Relaxed structures: Sr4Pd5Zn3

In Sr4Pd5Zn3, one Pd atom in 15 (site 2 of 4) was replaced by Cu or Au. All runs used one cell of 36 atoms, in which the atoms and the lattice relaxed.

Sr4Pd5Zn3 (P-6m2), relaxed in r2SCAN:
{"group": "P-6m2", "cell": {"a": 4.416, "c": 16.9}, "sites": [["Pd", "1c", "1/3", "2/3", 0], ["Pd", "1d", "1/3", "2/3", 0.5], ["Pd", "1e", "2/3", "1/3", 0], ["Pd", "2i", "2/3", "1/3", 0.2516], ["Sr", "2g", 0, 0, 0.1208], ["Sr", "2g", 0, 0, 0.3747], ["Zn", "1f", "2/3", "1/3", 0.5], ["Zn", "2h", "1/3", "2/3", 0.2499]]}

Sr4Pd5Zn3 (P-6m2), relaxed in PBEsol:
{"group": "P-6m2", "cell": {"a": 4.387, "c": 16.56}, "sites": [["Pd", "1c", "1/3", "2/3", 0], ["Pd", "1e", "2/3", "1/3", 0], ["Pd", "1f", "2/3", "1/3", 0.5], ["Pd", "2h", "1/3", "2/3", 0.252], ["Sr", "2g", 0, 0, 0.1215], ["Sr", "2g", 0, 0, 0.3749], ["Zn", "1d", "1/3", "2/3", 0.5], ["Zn", "2i", "2/3", "1/3", 0.2503]]}

Sr4Pd5Zn3 (P-6m2), relaxed in r2SCAN+rVV10:
{"group": "P-6m2", "cell": {"a": 4.399, "c": 16.706}, "sites": [["Pd", "1c", "1/3", "2/3", 0], ["Pd", "1d", "1/3", "2/3", 0.5], ["Pd", "1e", "2/3", "1/3", 0], ["Pd", "2i", "2/3", "1/3", 0.2514], ["Sr", "2g", 0, 0, 0.1211], ["Sr", "2g", 0, 0, 0.3747], ["Zn", "1f", "2/3", "1/3", 0.5], ["Zn", "2h", "1/3", "2/3", 0.2498]]}

Sr4Pd5Zn3 (P-6m2), relaxed in HISS:
{"group": "P-6m2", "cell": {"a": 4.479, "c": 16.811}, "sites": [["Pd", "1c", "1/3", "2/3", 0], ["Pd", "1d", "1/3", "2/3", 0.5], ["Pd", "1e", "2/3", "1/3", 0], ["Pd", "2i", "2/3", "1/3", 0.2511], ["Sr", "2g", 0, 0, 0.1183], ["Sr", "2g", 0, 0, 0.3743], ["Zn", "1f", "2/3", "1/3", 0.5], ["Zn", "2h", "1/3", "2/3", 0.2491]]}

Sr4Pd5Zn3 (P-6m2), relaxed in HSE06:
{"group": "P-6m2", "cell": {"a": 4.471, "c": 16.85}, "sites": [["Pd", "1c", "1/3", "2/3", 0], ["Pd", "1d", "1/3", "2/3", 0.5], ["Pd", "1e", "2/3", "1/3", 0], ["Pd", "2i", "2/3", "1/3", 0.2514], ["Sr", "2g", 0, 0, 0.1189], ["Sr", "2g", 0, 0, 0.3744], ["Zn", "1f", "2/3", "1/3", 0.5], ["Zn", "2h", "1/3", "2/3", 0.2493]]}

Cu substituting for Pd (site 2 of 4) in Sr4Pd5Zn3 (P-6m2), 1 in 15, relaxed in r2SCAN:
{"group": "P-62m", "cell": {"a": 7.641, "c": 16.936}, "sites": [["Cu", "1b", 0, 0, 0.5], ["Pd", "1a", 0, 0, 0], ["Pd", "2c", "1/3", "2/3", 0], ["Pd", "2d", "1/3", "2/3", 0.5], ["Pd", "3f", 0, 0.3335, 0], ["Pd", "6i", 0, 0.3331, 0.2513], ["Sr", "6i", 0, 0.662, 0.3734], ["Sr", "6i", 0, 0.6675, 0.1205], ["Zn", "2e", 0, 0, 0.2514], ["Zn", "3g", 0, 0.3289, 0.5], ["Zn", "4h", "1/3", "2/3", 0.2484]]}

Cu substituting for Pd (site 2 of 4) in Sr4Pd5Zn3 (P-6m2), 1 in 15, relaxed in PBEsol:
{"group": "P-62m", "cell": {"a": 7.591, "c": 16.592}, "sites": [["Cu", "1b", 0, 0, 0.5], ["Pd", "1a", 0, 0, 0], ["Pd", "2c", "1/3", "2/3", 0], ["Pd", "2d", "1/3", "2/3", 0.5], ["Pd", "3f", 0, 0.3335, 0], ["Pd", "6i", 0, 0.3331, 0.2518], ["Sr", "6i", 0, 0.6617, 0.3735], ["Sr", "6i", 0, 0.6676, 0.1211], ["Zn", "2e", 0, 0, 0.2517], ["Zn", "3g", 0, 0.3287, 0.5], ["Zn", "4h", "1/3", "2/3", 0.2485]]}

Cu substituting for Pd (site 2 of 4) in Sr4Pd5Zn3 (P-6m2), 1 in 15, relaxed in r2SCAN+rVV10:
{"group": "P-62m", "cell": {"a": 7.612, "c": 16.746}, "sites": [["Cu", "1b", 0, 0, 0.5], ["Pd", "1a", 0, 0, 0], ["Pd", "2c", "1/3", "2/3", 0], ["Pd", "2d", "1/3", "2/3", 0.5], ["Pd", "3f", 0, 0.3335, 0], ["Pd", "6i", 0, 0.3331, 0.251], ["Sr", "6i", 0, 0.662, 0.3734], ["Sr", "6i", 0, 0.6676, 0.1207], ["Zn", "2e", 0, 0, 0.2512], ["Zn", "3g", 0, 0.3284, 0.5], ["Zn", "4h", "1/3", "2/3", 0.2482]]}

Cu substituting for Pd (site 2 of 4) in Sr4Pd5Zn3 (P-6m2), 1 in 15, relaxed in HISS:
{"group": "P-62m", "cell": {"a": 7.752, "c": 16.888}, "sites": [["Cu", "1b", 0, 0, 0.5], ["Pd", "1a", 0, 0, 0], ["Pd", "2c", "1/3", "2/3", 0], ["Pd", "2d", "1/3", "2/3", 0.5], ["Pd", "3f", 0, 0.3335, 0], ["Pd", "6i", 0, 0.3331, 0.2506], ["Sr", "6i", 0, 0.6613, 0.3724], ["Sr", "6i", 0, 0.6678, 0.1177], ["Zn", "2e", 0, 0, 0.2508], ["Zn", "3g", 0, 0.3321, 0.5], ["Zn", "4h", "1/3", "2/3", 0.2469]]}

Cu substituting for Pd (site 2 of 4) in Sr4Pd5Zn3 (P-6m2), 1 in 15, relaxed in HSE06:
{"group": "P-62m", "cell": {"a": 7.739, "c": 16.911}, "sites": [["Cu", "1b", 0, 0, 0.5], ["Pd", "1a", 0, 0, 0], ["Pd", "2c", "1/3", "2/3", 0], ["Pd", "2d", "1/3", "2/3", 0.5], ["Pd", "3f", 0, 0.3335, 0], ["Pd", "6i", 0, 0.3331, 0.2509], ["Sr", "6i", 0, 0.6613, 0.3725], ["Sr", "6i", 0, 0.6677, 0.1183], ["Zn", "2e", 0, 0, 0.2509], ["Zn", "3g", 0, 0.332, 0.5], ["Zn", "4h", "1/3", "2/3", 0.2472]]}

Au substituting for Pd (site 2 of 4) in Sr4Pd5Zn3 (P-6m2), 1 in 15, relaxed in r2SCAN:
{"group": "P-62m", "cell": {"a": 7.665, "c": 16.912}, "sites": [["Au", "1b", 0, 0, 0.5], ["Pd", "1a", 0, 0, 0], ["Pd", "2c", "1/3", "2/3", 0], ["Pd", "2d", "1/3", "2/3", 0.5], ["Pd", "3f", 0, 0.6666, 0], ["Pd", "6i", 0, 0.6669, 0.2507], ["Sr", "6i", 0, 0.333, 0.1201], ["Sr", "6i", 0, 0.336, 0.3725], ["Zn", "2e", 0, 0, 0.2496], ["Zn", "3g", 0, 0.6598, 0.5], ["Zn", "4h", "1/3", "2/3", 0.2482]]}

Au substituting for Pd (site 2 of 4) in Sr4Pd5Zn3 (P-6m2), 1 in 15, relaxed in PBEsol:
{"group": "P-62m", "cell": {"a": 7.614, "c": 16.58}, "sites": [["Au", "1b", 0, 0, 0.5], ["Pd", "1a", 0, 0, 0], ["Pd", "2c", "1/3", "2/3", 0], ["Pd", "2d", "1/3", "2/3", 0.5], ["Pd", "3f", 0, 0.6666, 0], ["Pd", "6i", 0, 0.6669, 0.2511], ["Sr", "6i", 0, 0.3329, 0.1207], ["Sr", "6i", 0, 0.3364, 0.3725], ["Zn", "2e", 0, 0, 0.2499], ["Zn", "3g", 0, 0.6604, 0.5], ["Zn", "4h", "1/3", "2/3", 0.2482]]}

Au substituting for Pd (site 2 of 4) in Sr4Pd5Zn3 (P-6m2), 1 in 15, relaxed in r2SCAN+rVV10:
{"group": "P-62m", "cell": {"a": 7.636, "c": 16.723}, "sites": [["Au", "1b", 0, 0, 0.5], ["Pd", "1a", 0, 0, 0], ["Pd", "2c", "1/3", "2/3", 0], ["Pd", "2d", "1/3", "2/3", 0.5], ["Pd", "3f", 0, 0.6666, 0], ["Pd", "6i", 0, 0.6669, 0.2506], ["Sr", "6i", 0, 0.3329, 0.1204], ["Sr", "6i", 0, 0.336, 0.3726], ["Zn", "2e", 0, 0, 0.2495], ["Zn", "3g", 0, 0.6601, 0.5], ["Zn", "4h", "1/3", "2/3", 0.248]]}

Au substituting for Pd (site 2 of 4) in Sr4Pd5Zn3 (P-6m2), 1 in 15, relaxed in HISS:
{"group": "P-62m", "cell": {"a": 7.767, "c": 16.884}, "sites": [["Au", "1b", 0, 0, 0.5], ["Pd", "1a", 0, 0, 0], ["Pd", "2c", "1/3", "2/3", 0], ["Pd", "2d", "1/3", "2/3", 0.5], ["Pd", "3f", 0, 0.6666, 0], ["Pd", "6i", 0, 0.6668, 0.2501], ["Sr", "6i", 0, 0.3328, 0.1174], ["Sr", "6i", 0, 0.3362, 0.3718], ["Zn", "2e", 0, 0, 0.2491], ["Zn", "3g", 0, 0.6602, 0.5], ["Zn", "4h", "1/3", "2/3", 0.247]]}

Au substituting for Pd (site 2 of 4) in Sr4Pd5Zn3 (P-6m2), 1 in 15, relaxed in HSE06:
{"group": "P-62m", "cell": {"a": 7.755, "c": 16.904}, "sites": [["Au", "1b", 0, 0, 0.5], ["Pd", "1a", 0, 0, 0], ["Pd", "2c", "1/3", "2/3", 0], ["Pd", "2d", "1/3", "2/3", 0.5], ["Pd", "3f", 0, 0.6666, 0], ["Pd", "6i", 0, 0.6668, 0.2504], ["Sr", "6i", 0, 0.3328, 0.1181], ["Sr", "6i", 0, 0.3363, 0.3719], ["Zn", "2e", 0, 0, 0.2492], ["Zn", "3g", 0, 0.6597, 0.5], ["Zn", "4h", "1/3", "2/3", 0.2472]]}
